Relaxed surfaces of Rb2NiAs2 (Cmcm)

Miller indices refer to the conventional cell with roughly a = 6.9 Å, b = 14.3 Å, c = 5.9 Å. A slab's termination, or an adsorbate's site, needn't be the most stable one. Unless it was free, the lattice is the bulk crystal's, which may come from another functional.

A (100) slab (16 As, 8 Ni and 16 Rb atoms), relaxed in r2SCAN:
40
Lattice="5.9237 0 0 0 14.2459 0 0 0 28.6414" pbc="T T F"
As 4.443 1.155 8.147
As 1.481 13.091 8.147
Rb 1.481 2.649 8.419
Rb 4.443 11.597 8.419
Ni 0 0 9.512
Ni 2.962 0 9.512
Rb 4.443 5.273 9.467
Rb 1.481 8.973 9.467
As 4.443 1.532 10.548
As 1.481 12.713 10.548
As 1.481 5.746 11.136
As 4.443 8.499 11.136
Ni 0 7.123 12.341
Ni 2.962 7.123 12.341
Rb 1.481 1.334 12.508
Rb 4.443 12.912 12.508
Rb 4.443 4.132 12.813
Rb 1.481 10.114 12.813
As 1.481 5.816 13.571
As 4.443 8.43 13.571
As 4.443 1.307 15.07
As 1.481 12.939 15.07
Rb 1.481 2.991 15.829
Rb 4.443 11.255 15.829
Rb 4.443 5.789 16.134
Rb 1.481 8.457 16.134
Ni 0 0 16.301
Ni 2.962 0 16.301
As 4.443 1.376 17.506
As 1.481 12.869 17.506
As 1.481 5.59 18.094
As 4.443 8.655 18.094
Ni 0 7.123 19.13
Ni 2.962 7.123 19.13
Rb 1.481 1.85 19.174
Rb 4.443 12.396 19.174
Rb 4.443 4.474 20.222
Rb 1.481 9.772 20.222
As 1.481 5.968 20.494
As 4.443 8.278 20.494

A (130) slab (12 As, 6 Ni and 12 Rb atoms), relaxed in r2SCAN with the first 13 atoms held:
30
Lattice="5.9237 0 0 0 12.5452 0 0 0 29.2007" pbc="T T F"
As 1.481 4.676 12.204
As 4.443 9.905 12.496
Rb 4.443 2.77 12.841
Rb 4.443 6.544 13.433
As 4.443 11.892 13.867
Ni 0 10.124 14.305
Ni 2.962 10.124 14.305
As 1.481 8.356 14.742
Rb 1.481 1.159 15.176
Rb 1.481 4.933 15.768
As 1.481 10.343 16.113
As 4.443 3.027 16.405
Rb 4.443 8.437 16.75
Rb 1.481 4.904 7.546
As 4.443 3.921 8.77
As 4.443 6.185 9.688
Ni 2.973 4.527 10.446
Ni 5.912 4.527 10.446
As 1.481 2.736 10.75
Rb 1.481 7.897 11.006
Rb 1.481 11.862 11.624
Rb 4.443 12.172 17.237
As 4.443 5.066 17.753
Ni 2.982 3.28 18.232
Ni 5.904 3.28 18.232
As 1.481 1.54 18.657
Rb 1.481 6.848 18.785
As 1.481 3.523 20.049
Rb 4.443 1.342 20.545
Rb 4.443 5.086 21.186
